Relaxed structures from a DFT study of vanadium on W's site in free-standing monolayer WS2 (2H) under 2% biaxial compression

They can include metastable forms and reference structures, such as a clean host or a free molecule. Learned potentials proposed many of the starting structures, and made any amorphous part.

A slab (S72VW35, charge +2, net moment 3 μB), relaxed in r2SCAN+rVV10:
108
Lattice="18.6395 0 0 -9.3197 16.1423 0 0 0 19" pbc="T T F"
S 3.101 1.79 7.915
S 6.214 1.793 7.914
S 9.32 1.794 7.912
S 12.426 1.794 7.915
S 15.539 1.79 7.916
S -1.554 4.495 7.911
S 1.553 4.495 7.91
S 4.661 4.483 7.914
S 7.767 4.483 7.913
S 10.873 4.484 7.914
S 13.978 4.484 7.915
S -3.108 7.176 7.913
S 0 7.179 7.913
S 3.108 7.176 7.913
S 6.214 7.173 7.911
S 9.32 7.173 7.913
S 12.426 7.174 7.912
S -4.658 9.862 7.913
S -1.552 9.865 7.912
S 1.553 9.865 7.912
S 4.659 9.862 7.913
S 7.767 9.863 7.914
S 10.873 9.863 7.914
S -6.203 12.548 7.911
S 6.204 12.549 7.911
S -3.101 12.552 7.913
S 0.001 12.554 7.912
S 3.103 12.552 7.914
S 9.32 12.561 7.916
S -4.649 15.239 7.911
S -1.55 15.244 7.913
S 1.551 15.245 7.913
S 4.65 15.24 7.911
S 0 1.772 7.958
S -7.784 15.254 7.958
S 7.784 15.256 7.958
V 0 -0.001 9.5
W 6.217 0 9.5
W 9.32 0.001 9.5
W 12.423 0.001 9.5
W -1.554 2.71 9.5
W 1.554 2.709 9.499
W 4.655 2.687 9.499
W 7.768 2.689 9.5
W 10.871 2.69 9.5
W 13.985 2.687 9.5
W -3.109 5.383 9.5
W 0 5.385 9.5
W 3.109 5.382 9.499
W 6.214 5.382 9.499
W 9.319 5.38 9.5
W 12.426 5.382 9.5
W -1.554 8.073 9.5
W 1.554 8.074 9.5
W 4.661 8.07 9.5
W 7.765 8.069 9.5
W 10.874 8.069 9.5
W 13.978 8.07 9.5
W -3.104 10.759 9.5
W 0.001 10.761 9.5
W 3.105 10.759 9.5
W 6.213 10.758 9.5
W 9.32 10.767 9.5
W 12.427 10.757 9.5
W -7.75 13.441 9.5
W -4.655 13.449 9.5
W 4.657 13.45 9.5
W 7.75 13.441 9.5
W -1.55 13.45 9.5
W 1.552 13.451 9.5
W -6.196 16.132 9.499
W 6.196 16.132 9.5
S 0 1.772 11.041
S -7.784 15.255 11.041
S 7.785 15.256 11.042
S 3.101 1.79 11.083
S 6.214 1.794 11.085
S 9.319 1.794 11.088
S 12.426 1.794 11.086
S 15.539 1.79 11.084
S -1.554 4.495 11.089
S 1.554 4.495 11.089
S 4.661 4.483 11.085
S 7.766 4.483 11.086
S 10.872 4.484 11.087
S 13.978 4.484 11.086
S -3.107 7.176 11.087
S 0 7.179 11.087
S 3.108 7.176 11.086
S 6.214 7.173 11.088
S 9.32 7.173 11.086
S 12.426 7.174 11.088
S -4.658 9.862 11.087
S -1.552 9.865 11.088
S 1.553 9.865 11.088
S 4.659 9.862 11.087
S 7.767 9.863 11.086
S 10.873 9.863 11.086
S -6.203 12.548 11.089
S 6.204 12.549 11.089
S -3.101 12.552 11.087
S 0.001 12.554 11.088
S 3.103 12.552 11.087
S 9.32 12.561 11.085
S -4.649 15.239 11.089
S -1.55 15.244 11.087
S 1.551 15.245 11.087
S 4.65 15.24 11.09

A slab (S72VW35, net moment 1 μB), relaxed in r2SCAN+rVV10:
108
Lattice="18.6395 0 0 -9.3197 16.1423 0 0 0 19" pbc="T T F"
S 3.106 1.794 7.913
S 6.214 1.792 7.914
S 9.319 1.792 7.915
S 12.429 1.793 7.915
S 15.545 1.787 7.922
S -1.549 4.487 7.907
S 1.552 4.479 7.914
S 4.658 4.483 7.917
S 7.767 4.484 7.915
S 10.875 4.483 7.916
S 13.981 4.481 7.916
S -3.105 7.173 7.917
S 0 7.173 7.916
S 3.106 7.174 7.914
S 6.214 7.174 7.916
S 9.32 7.174 7.915
S 12.427 7.175 7.915
S -4.661 9.866 7.915
S -1.554 9.866 7.915
S 1.554 9.864 7.915
S 4.66 9.864 7.914
S 7.766 9.866 7.917
S 10.875 9.864 7.915
S -6.219 12.562 7.917
S -3.107 12.555 7.914
S -0.001 12.554 7.915
S 3.107 12.555 7.916
S 6.217 12.559 7.914
S 9.319 12.554 7.912
S -4.669 15.246 7.916
S -1.555 15.246 7.915
S 1.555 15.245 7.917
S 4.659 15.24 7.907
S -7.799 15.265 7.937
S -0.001 1.75 7.952
S 7.803 15.268 7.952
W 3.095 0.005 9.5
W 6.21 0 9.5
W 9.32 -0.001 9.5
W 12.433 0 9.5
W -1.545 2.709 9.5
W 1.557 2.686 9.5
W 4.661 2.686 9.5
W 7.767 2.69 9.5
W 10.873 2.687 9.5
W 13.984 2.687 9.5
W -3.103 5.375 9.5
W 0 5.376 9.5
W 3.104 5.382 9.5
W 6.213 5.38 9.5
W 9.321 5.38 9.5
W 12.429 5.382 9.5
W -4.659 8.071 9.5
W -1.552 8.073 9.5
W 1.554 8.07 9.5
W 4.66 8.071 9.5
W 7.767 8.071 9.5
W 10.873 8.071 9.5
W -6.214 10.764 9.5
W -3.108 10.762 9.5
W 0 10.761 9.5
W 3.108 10.761 9.5
W 6.21 10.763 9.5
W 9.323 10.762 9.5
W 1.552 13.45 9.5
W -4.659 13.451 9.5
W -1.554 13.452 9.5
W 4.662 13.454 9.5
W 7.774 13.452 9.5
W 10.861 13.459 9.5
V -9.293 16.127 9.5
W 6.202 16.125 9.5
S -0.001 1.75 11.048
S 7.803 15.268 11.048
S 3.106 1.794 11.087
S 6.214 1.792 11.086
S 9.319 1.792 11.085
S 12.429 1.793 11.085
S 15.545 1.787 11.078
S -1.549 4.487 11.093
S 1.552 4.479 11.086
S 4.658 4.483 11.084
S 7.767 4.484 11.085
S 10.875 4.483 11.084
S 13.981 4.481 11.085
S -3.105 7.173 11.084
S 0 7.173 11.084
S 3.106 7.174 11.086
S 6.214 7.174 11.085
S 9.32 7.174 11.085
S 12.427 7.175 11.085
S -4.661 9.866 11.085
S -1.554 9.866 11.085
S 1.554 9.864 11.085
S 4.66 9.864 11.086
S 7.766 9.866 11.084
S 10.875 9.864 11.086
S -6.219 12.563 11.083
S -3.107 12.555 11.086
S -0.001 12.554 11.086
S 3.107 12.555 11.084
S 6.218 12.559 11.086
S 9.319 12.555 11.088
S -4.669 15.246 11.084
S -1.556 15.246 11.085
S 1.555 15.245 11.084
S 4.659 15.24 11.093
S -7.8 15.265 11.063

A slab (S72VW35, charge +1, net moment 2 μB), relaxed in r2SCAN+rVV10:
108
Lattice="18.6395 0 0 -9.3197 16.1423 0 0 0 19" pbc="T T F"
S 0 1.753 7.945
S 3.106 1.792 7.914
S 6.213 1.792 7.915
S 9.32 1.793 7.914
S 12.427 1.793 7.914
S 15.54 1.79 7.917
S -1.549 4.483 7.91
S 1.552 4.478 7.913
S 4.66 4.484 7.915
S 7.766 4.483 7.914
S 10.873 4.483 7.915
S 13.98 4.482 7.914
S -3.106 7.173 7.915
S 0.001 7.173 7.914
S 3.106 7.173 7.914
S 6.213 7.174 7.914
S 9.32 7.174 7.915
S 12.427 7.174 7.913
S -4.661 9.865 7.915
S -1.553 9.864 7.913
S 1.553 9.864 7.914
S 4.661 9.865 7.915
S 7.767 9.865 7.915
S 10.872 9.865 7.915
S -6.212 12.558 7.911
S -3.107 12.555 7.915
S 0 12.555 7.913
S 3.107 12.554 7.914
S 6.212 12.556 7.91
S 9.321 12.561 7.917
S -4.665 15.246 7.914
S -1.554 15.245 7.913
S 1.554 15.245 7.914
S 4.661 15.243 7.91
S -7.801 15.264 7.945
S 7.803 15.266 7.953
V 0.019 0.008 9.501
W 3.101 0.001 9.501
W 9.319 -0.001 9.5
W 12.429 0 9.5
W -1.551 2.698 9.5
W 1.553 2.684 9.5
W 4.66 2.69 9.5
W 7.767 2.69 9.5
W 10.873 2.688 9.5
W 13.983 2.688 9.5
W -3.104 5.376 9.5
W 0.001 5.377 9.5
W 3.105 5.379 9.5
W 6.214 5.38 9.5
W 9.319 5.38 9.5
W 12.427 5.382 9.5
W -4.661 8.07 9.5
W -1.553 8.071 9.5
W 1.554 8.07 9.5
W 4.659 8.07 9.5
W 7.766 8.071 9.5
W 10.875 8.07 9.5
W -6.215 10.765 9.5
W -3.106 10.761 9.5
W -0.001 10.761 9.499
W 3.106 10.761 9.5
W 6.215 10.763 9.5
W 9.32 10.764 9.5
W -7.76 13.45 9.501
W -4.662 13.453 9.5
W -1.553 13.452 9.5
W 1.553 13.451 9.5
W 4.663 13.453 9.5
W 7.758 13.45 9.501
W -3.108 16.14 9.5
W 6.207 16.134 9.5
S 7.802 15.265 11.049
S -0.001 1.753 11.056
S 3.106 1.793 11.087
S 6.213 1.792 11.086
S 9.32 1.793 11.086
S 12.427 1.793 11.085
S 15.539 1.791 11.083
S -1.55 4.483 11.09
S 1.552 4.479 11.087
S 4.66 4.484 11.086
S 7.767 4.483 11.086
S 10.874 4.483 11.085
S 13.98 4.483 11.085
S -3.106 7.173 11.084
S 0 7.173 11.085
S 3.106 7.173 11.086
S 6.213 7.174 11.086
S 9.32 7.174 11.085
S 12.427 7.174 11.087
S -4.66 9.865 11.085
S -1.553 9.864 11.086
S 1.553 9.864 11.086
S 4.66 9.865 11.085
S 7.767 9.865 11.086
S 10.873 9.865 11.086
S -6.212 12.558 11.09
S -3.107 12.555 11.085
S 0 12.554 11.086
S 3.107 12.554 11.085
S 6.212 12.556 11.09
S 9.321 12.561 11.084
S -4.665 15.246 11.087
S -1.554 15.245 11.086
S 1.554 15.245 11.085
S 4.661 15.243 11.09
S -7.801 15.264 11.057

A slab (S72VW35, charge +1), relaxed in r2SCAN+rVV10:
108
Lattice="18.6395 0 0 -9.3197 16.1423 0 0 0 19" pbc="T T F"
S 3.107 1.797 7.912
S 6.217 1.792 7.913
S 9.318 1.791 7.915
S 12.428 1.796 7.914
S 15.547 1.786 7.923
S -1.549 4.491 7.904
S 1.554 4.479 7.913
S 4.658 4.482 7.917
S 7.767 4.486 7.915
S 10.876 4.482 7.916
S 13.979 4.481 7.915
S -3.104 7.172 7.917
S -0.001 7.172 7.916
S 3.106 7.177 7.913
S 6.215 7.173 7.915
S 9.318 7.172 7.915
S 12.427 7.177 7.914
S -4.662 9.865 7.915
S -1.554 9.868 7.914
S 1.556 9.864 7.915
S 4.658 9.863 7.913
S 7.766 9.867 7.917
S 10.877 9.863 7.913
S -6.219 12.564 7.918
S -3.105 12.554 7.912
S -0.003 12.553 7.914
S 3.107 12.557 7.916
S 6.219 12.558 7.915
S 9.317 12.552 7.911
S -4.669 15.245 7.918
S -1.555 15.248 7.915
S 1.557 15.245 7.917
S 4.656 15.238 7.904
S -7.795 15.263 7.934
S -0.003 1.748 7.953
S 7.803 15.271 7.952
W 3.092 0.009 9.5
W 6.209 0.001 9.501
W 12.434 0.003 9.5
W -1.545 2.717 9.5
W 1.556 2.684 9.5
W 4.665 2.684 9.501
W 7.767 2.693 9.501
W 10.871 2.687 9.501
W 13.986 2.686 9.5
W 0 5.374 9.5
W 3.104 5.386 9.501
W 6.212 5.38 9.501
W 9.322 5.379 9.501
W 12.429 5.385 9.5
W 15.534 5.373 9.5
W -4.658 8.07 9.501
W -1.552 8.076 9.5
W 1.553 8.069 9.501
W 4.661 8.07 9.501
W 7.767 8.073 9.501
W 10.871 8.07 9.501
W -6.214 10.764 9.501
W -3.11 10.762 9.501
W 0.002 10.76 9.501
W 3.109 10.763 9.5
W 6.207 10.761 9.5
W 9.327 10.76 9.5
W -4.654 13.449 9.501
W 1.549 13.449 9.5
W -1.555 13.454 9.501
W 4.664 13.454 9.5
W 7.776 13.455 9.5
W 10.856 13.46 9.5
V -9.286 16.122 9.499
W 0.002 16.141 9.501
W 6.196 16.121 9.499
S -0.003 1.747 11.047
S 7.803 15.272 11.047
S 3.106 1.797 11.089
S 6.217 1.792 11.088
S 9.318 1.791 11.087
S 12.428 1.795 11.086
S 15.547 1.786 11.077
S -1.549 4.491 11.096
S 1.554 4.478 11.087
S 4.658 4.482 11.084
S 7.767 4.486 11.087
S 10.877 4.482 11.085
S 13.979 4.48 11.085
S -3.104 7.172 11.084
S -0.001 7.172 11.085
S 3.106 7.177 11.088
S 6.215 7.173 11.086
S 9.318 7.173 11.087
S 12.427 7.177 11.087
S -4.662 9.865 11.086
S -1.554 9.868 11.087
S 1.556 9.864 11.086
S 4.658 9.863 11.088
S 7.766 9.868 11.084
S 10.877 9.863 11.088
S -6.219 12.564 11.082
S -3.105 12.554 11.089
S -0.003 12.553 11.087
S 3.107 12.557 11.085
S 6.219 12.558 11.086
S 9.317 12.552 11.089
S -4.67 15.245 11.084
S -1.555 15.247 11.086
S 1.557 15.245 11.084
S 4.656 15.238 11.096
S -7.796 15.263 11.066

A slab (S72VW35, charge +1, net moment 2 μB), relaxed in HSE06:
108
Lattice="18.5744 0 0 -9.2872 16.0859 0 0 0 19" pbc="T T F"
S 3.101 1.79 7.915
S 6.194 1.787 7.92
S 9.286 1.789 7.919
S 12.384 1.788 7.92
S 15.49 1.781 7.926
S -1.545 4.482 7.914
S 1.55 4.467 7.923
S 4.645 4.47 7.921
S 7.741 4.469 7.919
S 10.835 4.468 7.92
S 13.93 4.468 7.919
S -3.096 7.149 7.921
S 6.192 7.148 7.919
S 9.287 7.149 7.92
S 12.383 7.149 7.918
S 0.001 7.152 7.919
S 3.097 7.15 7.918
S -4.644 9.829 7.921
S -1.547 9.83 7.918
S 1.546 9.828 7.919
S 4.641 9.827 7.919
S 7.741 9.83 7.92
S 10.834 9.829 7.919
S -6.178 12.507 7.914
S -3.092 12.51 7.919
S -0.002 12.511 7.919
S 3.091 12.508 7.92
S 6.177 12.502 7.912
S 9.288 12.523 7.926
S -4.643 15.195 7.922
S -1.547 15.193 7.918
S 1.544 15.192 7.919
S 4.628 15.185 7.912
S -0.002 1.765 7.957
S -7.759 15.201 7.956
S 7.762 15.205 7.976
V 0.04 0.023 9.501
W 3.093 0.01 9.501
W 6.196 -0.001 9.501
W 9.286 0.001 9.5
W 12.38 0 9.5
W -1.543 2.71 9.501
W 1.555 2.674 9.501
W 4.645 2.682 9.501
W 7.74 2.683 9.501
W 10.835 2.679 9.5
W 13.936 2.68 9.5
W 0.001 5.366 9.501
W 3.097 5.366 9.501
W 6.194 5.361 9.501
W 9.288 5.362 9.5
W 12.383 5.363 9.5
W 15.477 5.359 9.501
W -1.548 8.045 9.501
W 1.55 8.042 9.501
W 4.644 8.041 9.501
W 7.738 8.043 9.5
W 10.837 8.042 9.5
W 13.929 8.042 9.5
W -3.094 10.723 9.5
W -0.001 10.724 9.5
W 3.093 10.721 9.5
W 6.191 10.721 9.5
W 9.289 10.729 9.5
W 12.38 10.724 9.5
W -7.711 13.394 9.5
W -4.64 13.404 9.5
W -1.547 13.407 9.5
W 1.544 13.404 9.5
W 4.641 13.403 9.5
W 7.708 13.389 9.5
W 6.162 16.066 9.5
S -0.002 1.765 11.045
S -7.76 15.201 11.045
S 7.762 15.205 11.025
S 3.101 1.79 11.087
S 6.194 1.787 11.081
S 9.287 1.788 11.082
S 12.384 1.788 11.08
S 15.489 1.781 11.075
S -1.545 4.482 11.087
S 1.55 4.467 11.08
S 4.645 4.471 11.081
S 7.741 4.469 11.083
S 10.835 4.468 11.081
S 13.93 4.468 11.082
S -3.097 7.15 11.08
S 6.192 7.148 11.082
S 9.287 7.15 11.081
S 12.383 7.149 11.083
S 0.001 7.153 11.082
S 3.097 7.15 11.084
S -4.644 9.829 11.08
S -1.547 9.831 11.083
S 1.547 9.829 11.082
S 4.641 9.827 11.081
S 7.741 9.83 11.08
S 10.834 9.829 11.081
S -6.178 12.506 11.087
S -3.092 12.51 11.082
S -0.002 12.511 11.082
S 3.091 12.508 11.08
S 6.177 12.502 11.088
S 9.287 12.523 11.075
S -4.643 15.194 11.079
S -1.546 15.192 11.083
S 1.544 15.191 11.081
S 4.628 15.184 11.088

A slab (S72VW35, net moment 1 μB), relaxed in HSE06:
108
Lattice="18.5744 0 0 -9.2872 16.0859 0 0 0 19" pbc="T T F"
S 3.098 1.787 7.918
S 6.192 1.787 7.921
S 9.287 1.787 7.92
S 12.386 1.787 7.919
S 15.495 1.779 7.93
S -1.543 4.479 7.911
S 1.549 4.465 7.921
S 4.643 4.468 7.923
S 7.739 4.468 7.921
S 10.836 4.467 7.921
S 13.933 4.466 7.92
S 3.096 7.149 7.92
S 6.192 7.149 7.921
S 9.287 7.149 7.92
S 12.383 7.15 7.92
S -3.096 7.15 7.922
S 0.002 7.151 7.921
S -4.646 9.833 7.92
S -1.549 9.832 7.92
S 1.547 9.83 7.92
S 4.643 9.829 7.919
S 7.739 9.83 7.921
S 10.836 9.83 7.92
S -6.198 12.519 7.922
S -3.099 12.513 7.92
S -0.002 12.511 7.92
S 3.095 12.509 7.92
S 6.195 12.513 7.919
S 9.289 12.51 7.916
S -7.774 15.213 7.94
S -4.653 15.195 7.923
S -1.552 15.193 7.921
S 1.547 15.192 7.921
S 4.636 15.183 7.91
S 0.001 1.747 7.966
S 7.775 15.213 7.965
W 3.083 0.008 9.502
W 6.188 0 9.501
W 9.285 0 9.5
W 12.387 0 9.499
W -1.535 2.712 9.5
W 1.555 2.676 9.502
W 4.644 2.679 9.502
W 7.74 2.681 9.501
W 10.836 2.678 9.5
W 13.936 2.678 9.5
W -3.094 5.359 9.5
W 0.001 5.362 9.501
W 3.094 5.364 9.502
W 6.192 5.362 9.502
W 9.288 5.362 9.501
W 12.386 5.362 9.5
W -4.645 8.045 9.5
W -1.547 8.045 9.5
W 1.55 8.043 9.501
W 4.643 8.043 9.501
W 7.74 8.043 9.501
W 10.835 8.042 9.5
W -6.194 10.727 9.5
W -3.097 10.725 9.5
W -0.001 10.724 9.5
W 3.096 10.722 9.5
W 6.189 10.724 9.5
W 9.289 10.724 9.5
W -4.647 13.407 9.501
W -1.55 13.405 9.501
W 1.546 13.403 9.5
W 4.644 13.405 9.499
W 7.748 13.401 9.5
W 10.822 13.412 9.501
V -9.241 16.06 9.501
W 6.171 16.059 9.5
S 0 1.746 11.036
S 7.774 15.212 11.035
S 3.097 1.787 11.086
S 6.192 1.787 11.082
S 9.288 1.787 11.081
S 12.386 1.786 11.08
S 15.494 1.778 11.069
S -1.543 4.479 11.09
S 1.548 4.465 11.082
S 4.643 4.469 11.081
S 7.74 4.468 11.081
S 10.837 4.467 11.079
S 13.933 4.466 11.08
S 6.192 7.149 11.081
S 9.288 7.149 11.081
S 12.383 7.149 11.081
S -3.096 7.15 11.079
S 0.001 7.151 11.08
S 3.096 7.15 11.083
S -4.646 9.833 11.08
S -1.549 9.832 11.081
S 1.548 9.831 11.08
S 4.644 9.83 11.082
S 7.739 9.831 11.079
S 10.836 9.83 11.081
S -6.198 12.518 11.079
S -3.098 12.513 11.081
S -0.002 12.511 11.081
S 3.095 12.509 11.079
S 6.195 12.513 11.08
S 9.288 12.51 11.084
S -7.775 15.212 11.061
S -4.653 15.194 11.08
S -1.551 15.192 11.081
S 1.547 15.192 11.078
S 4.636 15.183 11.089

A slab (S72VW35, charge +2, net moment 1 μB), relaxed in HSE06:
108
Lattice="18.5744 0 0 -9.2872 16.0859 0 0 0 19" pbc="T T F"
S 3.098 1.788 7.912
S 6.194 1.789 7.919
S 9.289 1.787 7.917
S 12.383 1.788 7.92
S 15.49 1.782 7.925
S -1.547 4.482 7.912
S 1.551 4.47 7.921
S 4.647 4.469 7.919
S 7.74 4.468 7.918
S 10.836 4.47 7.918
S 13.932 4.467 7.917
S 3.096 7.149 7.917
S 9.289 7.149 7.919
S 12.382 7.148 7.917
S -3.096 7.151 7.919
S 0.003 7.152 7.918
S 6.193 7.15 7.916
S -4.641 9.828 7.92
S -1.548 9.83 7.917
S 1.547 9.831 7.917
S 4.643 9.826 7.918
S 7.74 9.83 7.92
S 10.835 9.831 7.917
S -6.179 12.504 7.912
S -3.092 12.512 7.917
S 0 12.509 7.917
S 3.09 12.507 7.92
S 6.177 12.503 7.909
S 9.289 12.523 7.926
S -4.64 15.193 7.921
S -1.548 15.191 7.917
S 1.544 15.194 7.918
S 4.629 15.183 7.91
S -0.001 1.764 7.957
S -7.759 15.202 7.956
S 7.759 15.203 7.974
V 0.033 0.018 9.5
W 3.097 0.009 9.5
W 6.197 0.002 9.5
W 9.285 0 9.5
W -1.539 2.711 9.5
W 1.556 2.677 9.5
W 4.642 2.679 9.5
W 7.743 2.681 9.5
W 10.834 2.682 9.5
W 13.936 2.68 9.5
W -0.001 5.364 9.5
W 3.1 5.365 9.5
W 6.194 5.365 9.5
W 9.287 5.361 9.5
W 12.386 5.362 9.5
W 15.477 5.361 9.5
W -1.545 8.044 9.5
W 1.55 8.046 9.5
W 4.644 8.039 9.5
W 7.74 8.041 9.5
W 10.837 8.046 9.5
W 13.928 8.04 9.5
W -3.092 10.726 9.5
W -0.001 10.722 9.5
W 3.095 10.718 9.5
W 6.19 10.724 9.5
W 9.29 10.728 9.5
W 12.381 10.722 9.5
W -7.708 13.397 9.5
W -4.642 13.401 9.5
W -1.545 13.405 9.5
W 1.543 13.407 9.5
W 4.641 13.403 9.5
W 7.707 13.387 9.5
W 3.095 16.084 9.5
W 6.16 16.067 9.5
S -0.001 1.764 11.043
S -7.759 15.202 11.044
S 7.759 15.203 11.026
S 3.098 1.788 11.088
S 6.194 1.789 11.082
S 9.289 1.787 11.083
S 12.383 1.788 11.08
S 15.49 1.782 11.075
S -1.547 4.482 11.088
S 1.551 4.47 11.08
S 4.647 4.469 11.081
S 7.74 4.468 11.082
S 10.836 4.47 11.082
S 13.932 4.467 11.083
S 3.096 7.149 11.084
S 9.29 7.149 11.081
S 12.382 7.148 11.083
S -3.096 7.151 11.081
S 0.003 7.152 11.082
S 6.193 7.15 11.084
S -4.641 9.828 11.08
S -1.548 9.83 11.083
S 1.547 9.831 11.083
S 4.643 9.826 11.082
S 7.74 9.83 11.08
S 10.835 9.831 11.083
S -6.179 12.504 11.089
S -3.092 12.512 11.083
S 0 12.509 11.083
S 3.09 12.507 11.08
S 6.177 12.503 11.091
S 9.289 12.524 11.074
S -4.64 15.193 11.079
S -1.547 15.191 11.084
S 1.544 15.194 11.082
S 4.629 15.183 11.09

A slab (S72VW35, charge -1), relaxed in r2SCAN+rVV10:
108
Lattice="18.6395 0 0 -9.3197 16.1423 0 0 0 19" pbc="T T F"
S 0 1.749 7.946
S 3.102 1.79 7.916
S 6.211 1.791 7.916
S 9.32 1.792 7.916
S 12.429 1.791 7.916
S 15.537 1.79 7.915
S -1.549 4.477 7.914
S 1.549 4.477 7.914
S 4.657 4.482 7.916
S 7.765 4.483 7.917
S 10.874 4.483 7.916
S 13.982 4.482 7.916
S -3.105 7.173 7.916
S 0 7.172 7.916
S 3.105 7.172 7.916
S 6.212 7.174 7.917
S 9.319 7.175 7.916
S 12.427 7.175 7.916
S -4.661 9.866 7.916
S -1.553 9.864 7.916
S 1.554 9.864 7.916
S 4.66 9.866 7.916
S 7.766 9.867 7.916
S 10.873 9.867 7.916
S -6.217 12.561 7.914
S -3.108 12.555 7.916
S 0 12.554 7.916
S 3.108 12.555 7.916
S 6.217 12.562 7.914
S 9.32 12.56 7.915
S -4.667 15.244 7.914
S -1.555 15.244 7.916
S 1.555 15.245 7.916
S 4.668 15.245 7.914
S -7.804 15.266 7.947
S 7.805 15.267 7.947
V 0 0 9.5
W 3.101 -0.001 9.5
W 15.539 -0.001 9.5
W -1.55 2.685 9.499
W 1.55 2.685 9.5
W 4.657 2.688 9.5
W 7.765 2.688 9.5
W 10.874 2.688 9.5
W 13.982 2.689 9.5
W -3.103 5.378 9.5
W 0 5.378 9.5
W 3.102 5.378 9.5
W 6.211 5.38 9.5
W 9.319 5.38 9.5
W 12.428 5.38 9.5
W -4.659 8.072 9.5
W -1.553 8.071 9.5
W 1.552 8.07 9.5
W 4.658 8.072 9.5
W 7.765 8.072 9.5
W 10.873 8.072 9.5
W -6.213 10.766 9.5
W -3.107 10.761 9.5
W 0 10.761 9.5
W 3.107 10.762 9.5
W 6.213 10.766 9.5
W 9.319 10.765 9.5
W -7.77 13.456 9.5
W -4.662 13.452 9.5
W -1.553 13.451 9.5
W 1.554 13.451 9.5
W 4.662 13.453 9.5
W 7.77 13.456 9.5
W -3.11 16.139 9.5
W 0 16.14 9.5
W 3.111 16.139 9.5
S 0 1.749 11.052
S 3.102 1.79 11.084
S 6.211 1.791 11.084
S 9.32 1.792 11.084
S 12.429 1.792 11.084
S 15.538 1.791 11.084
S -1.549 4.477 11.086
S 1.548 4.477 11.086
S 4.656 4.482 11.084
S 7.765 4.483 11.084
S 10.874 4.483 11.084
S 13.982 4.482 11.084
S -3.105 7.172 11.084
S 0 7.172 11.084
S 3.105 7.172 11.084
S 6.212 7.174 11.084
S 9.319 7.175 11.084
S 12.427 7.175 11.084
S -4.661 9.866 11.084
S -1.553 9.864 11.085
S 1.553 9.864 11.085
S 4.66 9.866 11.084
S 7.766 9.867 11.084
S 10.873 9.867 11.084
S -6.217 12.561 11.086
S -3.108 12.555 11.084
S 0.001 12.554 11.085
S 3.108 12.555 11.084
S 6.217 12.562 11.086
S 9.319 12.56 11.085
S -4.668 15.244 11.086
S -1.555 15.244 11.084
S 1.555 15.245 11.084
S 4.668 15.245 11.086
S -7.805 15.267 11.053
S 7.805 15.267 11.053

A slab (S72VW35, charge -1), relaxed in HSE06:
108
Lattice="18.5744 0 0 -9.2872 16.0859 0 0 0 19" pbc="T T F"
S 3.092 1.784 7.919
S 6.189 1.785 7.92
S 9.287 1.786 7.92
S 12.386 1.785 7.921
S 15.483 1.784 7.92
S -1.544 4.46 7.919
S 1.543 4.46 7.919
S 4.641 4.467 7.92
S 7.738 4.468 7.921
S 10.836 4.468 7.921
S 13.933 4.467 7.921
S -3.095 7.147 7.92
S 0 7.147 7.92
S 3.094 7.147 7.92
S 6.19 7.15 7.92
S 12.384 7.15 7.921
S 9.287 7.15 7.921
S -4.645 9.833 7.92
S -1.548 9.83 7.92
S 1.548 9.83 7.92
S 4.645 9.833 7.92
S 7.739 9.834 7.921
S 10.835 9.833 7.921
S -6.196 12.519 7.919
S -3.098 12.512 7.92
S 0 12.511 7.92
S 3.098 12.512 7.921
S 6.196 12.519 7.919
S 9.287 12.516 7.92
S -4.653 15.192 7.919
S -1.55 15.192 7.92
S 1.551 15.192 7.921
S 4.653 15.193 7.92
S 0 1.736 7.954
S -7.783 15.217 7.954
S 7.783 15.218 7.955
V 0 0 9.5
W 3.088 0.001 9.5
W 9.287 -0.002 9.5
W 15.487 0.001 9.5
W -1.545 2.673 9.5
W 1.545 2.673 9.5
W 4.641 2.679 9.5
W 7.738 2.679 9.5
W 10.836 2.679 9.5
W 13.934 2.679 9.5
W -3.092 5.359 9.5
W 0 5.358 9.5
W 3.091 5.359 9.5
W 6.189 5.362 9.5
W 9.287 5.362 9.5
W 12.385 5.362 9.5
W -4.643 8.044 9.5
W -1.547 8.042 9.5
W 1.547 8.042 9.5
W 4.642 8.043 9.5
W 7.738 8.045 9.5
W 10.836 8.045 9.5
W -6.192 10.729 9.5
W -3.096 10.724 9.5
W 0 10.724 9.5
W 3.096 10.725 9.5
W 6.192 10.729 9.5
W 9.287 10.727 9.5
W -7.744 13.411 9.5
W -4.646 13.406 9.5
W -1.548 13.404 9.5
W 1.549 13.405 9.5
W 4.647 13.407 9.5
W 7.745 13.411 9.5
W -3.1 16.083 9.5
W 3.101 16.084 9.5
S 0 1.737 11.046
S -7.783 15.218 11.046
S 7.784 15.218 11.046
S 3.092 1.785 11.08
S 6.189 1.786 11.079
S 9.287 1.786 11.079
S 12.386 1.786 11.079
S 15.483 1.785 11.08
S -1.544 4.46 11.081
S 1.543 4.46 11.08
S 4.641 4.467 11.079
S 7.738 4.468 11.079
S 10.836 4.468 11.079
S 13.933 4.467 11.079
S -3.094 7.147 11.079
S 0 7.147 11.079
S 3.094 7.147 11.079
S 6.19 7.15 11.079
S 12.384 7.15 11.079
S 9.287 7.15 11.079
S -4.645 9.832 11.079
S -1.548 9.83 11.079
S 1.548 9.83 11.079
S 4.645 9.832 11.079
S 7.739 9.833 11.079
S 10.835 9.833 11.079
S -6.196 12.519 11.081
S -3.098 12.512 11.079
S 0 12.511 11.079
S 3.098 12.512 11.079
S 6.197 12.519 11.081
S 9.287 12.516 11.081
S -4.653 15.192 11.081
S -1.55 15.192 11.079
S 1.55 15.192 11.079
S 4.653 15.193 11.081
